Relaxed structures: Fm-3m LiCl(100) on F-43m CdS(100)

5 cells of LiCl(100) on 4 of CdS(100), with [031] along [01-1]; the film is strained by +3.2% and +3.2% in the plane and −1.8% along its normal. The learned potential PET-MAD placed the film on the substrate, for up to three pairs of terminations. DFT then relaxed up to 6 Å on each side of the interface, with the rest of the substrate held and the rest of the film rigid, and the same atoms of each slab alone.

The interface (32 Cd, 40 Cl, 40 Li and 32 S atoms), relaxed in r2SCAN+rVV10:
144
Lattice="0 8.2902 0 -8.2902 0 0 0 0 56" pbc="T T F"
Cd -4.143 4.137 7.291
Cd -8.288 8.282 7.291
S -6.468 4.144 7.495
S -1.817 4.143 7.492
S -5.963 8.288 7.492
S -2.323 8.289 7.495
Cd -6.217 2.069 8.982
Cd -2.072 2.071 8.985
Cd -6.217 6.216 8.985
Cd -2.072 6.214 8.982
S -4.145 2.085 10.467
S 0.001 2.061 10.467
S -4.144 6.206 10.467
S 0 6.23 10.467
Cd -4.145 0 11.917
Cd 0 0 11.917
Cd -4.145 4.145 11.917
Cd 0 4.145 11.917
S -6.218 0 13.383
S -2.072 0 13.383
S -6.218 4.145 13.383
S -2.072 4.145 13.383
Cd -6.218 2.072 14.848
Cd -2.072 2.072 14.848
Cd -6.218 6.218 14.848
Cd -2.072 6.218 14.848
S -4.145 2.072 16.314
S 0 2.072 16.314
S -4.145 6.218 16.314
S 0 6.218 16.314
Cd -4.145 0 17.779
Cd 0 0 17.779
Cd -4.145 4.145 17.779
Cd 0 4.145 17.779
S -6.218 0 19.245
S -2.072 0 19.245
S -6.218 4.145 19.245
S -2.072 4.145 19.245
Cd -6.218 2.072 20.71
Cd -2.072 2.072 20.71
Cd -6.218 6.218 20.71
Cd -2.072 6.218 20.71
S -4.145 2.072 22.176
S 0 2.072 22.176
S -4.145 6.218 22.176
S 0 6.218 22.176
Cd -4.145 0 23.641
Cd 0 0 23.641
Cd -4.145 4.145 23.641
Cd 0 4.145 23.641
S -6.23 4.174 25.118
S -2.06 4.185 25.081
S -6.205 8.254 25.116
S -2.084 8.273 25.081
Cd -6.232 2.066 26.546
Cd -2.088 2.085 26.484
Cd -6.198 6.213 26.643
Cd -2.058 6.231 26.562
S -0.045 1.914 27.989
S -4.133 2.242 27.989
S -4.09 5.882 28.112
S -0.016 6.568 28.105
Cd -0.206 4.221 28.475
Cd -3.928 8.231 28.481
Li -0.124 7.2 30.724
Li -3.93 5.319 30.758
Cl -1.193 4.447 31.035
Cl -2.864 8.052 31.022
Cl -6.173 6.26 31.182
Cl -7.755 1.263 31.321
Li -2.042 2.112 31.308
Cl -4.571 2.959 31.327
Li -5.418 0.584 31.475
Li -6.918 3.631 31.471
Li -7.881 1.195 33.733
Cl -2.023 2.108 33.726
Li -4.455 3.033 33.738
Li -1.221 4.664 33.697
Cl -3.649 5.45 33.673
Li -6.178 6.26 33.664
Cl -0.401 7.062 33.675
Li -2.827 7.848 33.699
Cl -5.306 0.419 33.786
Cl -7.03 3.802 33.784
Li -5.34 0.453 36.216
Cl -7.827 1.282 36.216
Li -2.024 2.111 36.216
Cl -4.511 2.94 36.216
Li -6.998 3.769 36.216
Cl -1.195 4.598 36.216
Li -3.682 5.427 36.216
Cl -6.169 6.256 36.216
Li -0.366 7.085 36.216
Cl -2.853 7.914 36.216
Cl -5.34 0.453 38.711
Li -7.827 1.282 38.711
Cl -2.024 2.111 38.711
Li -4.511 2.94 38.711
Cl -6.998 3.769 38.711
Li -1.195 4.598 38.711
Cl -3.682 5.427 38.711
Li -6.169 6.256 38.711
Cl -0.366 7.085 38.711
Li -2.853 7.914 38.711
Li -5.34 0.453 41.206
Cl -7.827 1.282 41.206
Li -2.024 2.111 41.206
Cl -4.511 2.94 41.206
Li -6.998 3.769 41.206
Cl -1.195 4.598 41.206
Li -3.682 5.427 41.206
Cl -6.169 6.256 41.206
Li -0.366 7.085 41.206
Cl -2.853 7.914 41.206
Cl -5.34 0.453 43.701
Li -7.827 1.282 43.701
Cl -2.024 2.111 43.701
Li -4.511 2.94 43.701
Cl -6.998 3.769 43.701
Li -1.195 4.598 43.701
Cl -3.682 5.427 43.701
Li -6.169 6.256 43.701
Cl -0.366 7.085 43.701
Li -2.853 7.914 43.701
Li -5.326 0.46 46.23
Cl -7.83 1.279 46.169
Li -2.01 2.118 46.23
Cl -4.513 2.937 46.169
Li -6.984 3.776 46.23
Cl -1.198 4.595 46.169
Li -3.668 5.434 46.23
Cl -6.172 6.253 46.169
Li -0.352 7.093 46.23
Cl -2.856 7.911 46.169
Li -7.823 1.284 48.559
Li -4.507 2.942 48.559
Li -1.191 4.601 48.559
Li -6.165 6.258 48.559
Li -2.849 7.917 48.559
Cl -5.34 0.45 48.735
Cl -2.023 2.108 48.735
Cl -6.997 3.766 48.735
Cl -3.682 5.424 48.735
Cl -0.365 7.082 48.735

The strained slab of Fm-3m LiCl(100) alone (40 Cl and 40 Li atoms), relaxed in r2SCAN+rVV10:
80
Lattice="0 8.2902 0 -8.2902 0 0 0 0 30.72" pbc="T T F"
Cl -7.827 1.283 6.584
Cl -4.511 2.941 6.584
Cl -1.195 4.599 6.584
Cl -6.169 6.257 6.584
Cl -2.853 7.915 6.584
Li -5.338 0.456 6.759
Li -2.022 2.114 6.759
Li -6.996 3.772 6.759
Li -3.68 5.43 6.759
Li -0.364 7.088 6.759
Cl -5.339 0.456 9.149
Li -7.825 1.285 9.089
Cl -2.023 2.114 9.149
Li -4.509 2.943 9.089
Cl -6.997 3.772 9.149
Li -1.193 4.601 9.089
Cl -3.681 5.43 9.149
Li -6.167 6.26 9.089
Cl -0.365 7.088 9.149
Li -2.851 7.918 9.089
Li -5.339 0.457 11.617
Cl -7.826 1.286 11.617
Li -2.023 2.115 11.617
Cl -4.51 2.944 11.617
Li -6.997 3.773 11.617
Cl -1.194 4.602 11.617
Li -3.681 5.431 11.617
Cl -6.168 6.261 11.617
Li -0.365 7.09 11.617
Cl -2.852 7.918 11.617
Cl -5.339 0.457 14.112
Li -7.826 1.286 14.112
Cl -2.023 2.115 14.112
Li -4.51 2.944 14.112
Cl -6.997 3.773 14.112
Li -1.194 4.602 14.112
Cl -3.681 5.431 14.112
Li -6.168 6.261 14.112
Cl -0.365 7.09 14.112
Li -2.852 7.918 14.112
Li -5.339 0.457 16.607
Cl -7.826 1.286 16.607
Li -2.023 2.115 16.607
Cl -4.51 2.944 16.607
Li -6.997 3.773 16.607
Cl -1.194 4.602 16.607
Li -3.681 5.431 16.607
Cl -6.168 6.261 16.607
Li -0.365 7.09 16.607
Cl -2.852 7.918 16.607
Cl -5.339 0.457 19.102
Li -7.826 1.286 19.102
Cl -2.023 2.115 19.102
Li -4.51 2.944 19.102
Cl -6.997 3.773 19.102
Li -1.194 4.602 19.102
Cl -3.681 5.431 19.102
Li -6.168 6.261 19.102
Cl -0.365 7.09 19.102
Li -2.852 7.918 19.102
Li -5.325 0.465 21.632
Cl -7.828 1.284 21.571
Li -2.009 2.123 21.632
Cl -4.512 2.942 21.571
Li -6.983 3.781 21.632
Cl -1.196 4.6 21.571
Li -3.667 5.439 21.632
Cl -6.17 6.258 21.571
Li -0.35 7.097 21.632
Cl -2.854 7.916 21.571
Li -7.822 1.289 23.961
Li -4.505 2.947 23.961
Li -1.19 4.605 23.961
Li -6.164 6.263 23.961
Li -2.848 7.921 23.961
Cl -5.338 0.455 24.136
Cl -2.022 2.113 24.136
Cl -6.996 3.771 24.136
Cl -3.68 5.429 24.136
Cl -0.364 7.087 24.136

The interface (32 Cd, 40 Cl, 40 Li and 32 S atoms), relaxed in r2SCAN+rVV10:
144
Lattice="0 8.2902 0 -8.2902 0 0 0 0 57.6" pbc="T T F"
S -6.318 4.136 7.018
S -2.173 8.281 7.018
Cd -2.044 1.603 8.764
Cd -6.193 2.537 8.776
Cd -6.189 5.748 8.764
Cd -2.048 6.682 8.776
S -8.282 2.068 10.179
S -4.129 2.076 10.176
S -8.274 6.221 10.176
S -4.137 6.213 10.179
Cd -4.167 0.001 11.648
Cd -0.021 4.146 11.648
Cd -4.126 4.144 11.653
Cd -8.271 8.289 11.653
S -6.218 0 13.106
S -2.072 0 13.106
S -6.218 4.145 13.106
S -2.072 4.145 13.106
Cd -6.218 2.072 14.571
Cd -2.072 2.072 14.571
Cd -6.218 6.218 14.571
Cd -2.072 6.218 14.571
S -4.145 2.072 16.037
S 0 2.072 16.037
S -4.145 6.218 16.037
S 0 6.218 16.037
Cd -4.145 0 17.502
Cd 0 0 17.502
Cd -4.145 4.145 17.502
Cd 0 4.145 17.502
S -6.218 0 18.968
S -2.072 0 18.968
S -6.218 4.145 18.968
S -2.072 4.145 18.968
Cd -6.218 2.072 20.433
Cd -2.072 2.072 20.433
Cd -6.218 6.218 20.433
Cd -2.072 6.218 20.433
S -4.145 2.072 21.899
S 0 2.072 21.899
S -4.145 6.218 21.899
S 0 6.218 21.899
Cd -4.145 0 23.364
Cd 0 0 23.364
Cd -4.145 4.145 23.364
Cd 0 4.145 23.364
S -6.218 0 24.83
S -2.072 0 24.83
S -6.218 4.145 24.83
S -2.072 4.145 24.83
Cd -6.304 2.084 26.238
Cd -2.291 2.053 26.212
Cd -6.128 6.19 26.343
Cd -1.95 6.261 26.381
S -0.16 1.77 27.493
S -4.277 2.211 27.714
S -4.085 6.688 27.79
S -8.153 5.902 28.042
Cd -3.674 4.499 28.654
Cd -7.586 8.134 28.964
Cd -0.131 3.312 29.461
Cd -4.226 1.725 30.266
S -6.726 1.588 30.537
S -2.412 3.512 30.539
Cl -3.69 0.567 32.633
Li -6.55 1.528 33.001
Li -2.753 3.587 33.008
Cl -5.386 4.181 32.975
Li -4.579 6.531 33.15
Cl -7.106 7.356 33.081
Cl -0.478 2.489 33.228
Cl -1.995 5.866 33.158
Li -1.237 8.245 33.212
Li -7.858 4.961 33.274
Cl -6.176 1.607 35.519
Li -5.386 4.073 35.479
Li -7.022 7.437 35.544
Cl -1.294 0.013 35.619
Li -3.766 0.838 35.61
Li -0.476 2.484 35.601
Cl -2.962 3.284 35.551
Li -2.083 5.816 35.574
Cl -4.556 6.649 35.574
Cl -7.857 4.948 35.65
Cl -3.743 0.814 38.074
Li -6.23 1.643 38.074
Cl -0.427 2.472 38.074
Li -2.914 3.301 38.074
Cl -5.401 4.13 38.074
Li -7.888 4.959 38.074
Cl -2.085 5.788 38.074
Li -4.572 6.617 38.074
Cl -7.059 7.446 38.074
Li -1.256 8.275 38.074
Li -3.743 0.814 40.569
Cl -6.23 1.643 40.569
Li -0.427 2.472 40.569
Cl -2.914 3.301 40.569
Li -5.401 4.13 40.569
Cl -7.888 4.959 40.569
Li -2.085 5.788 40.569
Cl -4.572 6.617 40.569
Li -7.059 7.446 40.569
Cl -1.256 8.275 40.569
Cl -3.743 0.814 43.064
Li -6.23 1.643 43.064
Cl -0.427 2.472 43.064
Li -2.914 3.301 43.064
Cl -5.401 4.13 43.064
Li -7.888 4.959 43.064
Cl -2.085 5.788 43.064
Li -4.572 6.617 43.064
Cl -7.059 7.446 43.064
Li -1.256 8.275 43.064
Li -3.743 0.814 45.559
Cl -6.23 1.643 45.559
Li -0.427 2.472 45.559
Cl -2.914 3.301 45.559
Li -5.401 4.13 45.559
Cl -7.888 4.959 45.559
Li -2.085 5.788 45.559
Cl -4.572 6.617 45.559
Li -7.059 7.446 45.559
Cl -1.256 8.275 45.559
Cl -3.745 0.811 48.027
Cl -0.429 2.469 48.027
Cl -5.403 4.127 48.027
Cl -2.087 5.785 48.027
Cl -7.061 7.443 48.027
Li -6.215 1.65 48.088
Li -2.899 3.308 48.088
Li -7.873 4.966 48.088
Li -4.557 6.624 48.088
Li -1.241 8.282 48.088
Li -3.738 0.816 50.417
Li -0.422 2.474 50.417
Li -5.396 4.132 50.417
Li -2.08 5.79 50.417
Li -7.054 7.448 50.417
Cl -6.229 1.64 50.592
Cl -2.913 3.298 50.592
Cl -7.887 4.956 50.592
Cl -4.571 6.614 50.592
Cl -1.255 8.272 50.592
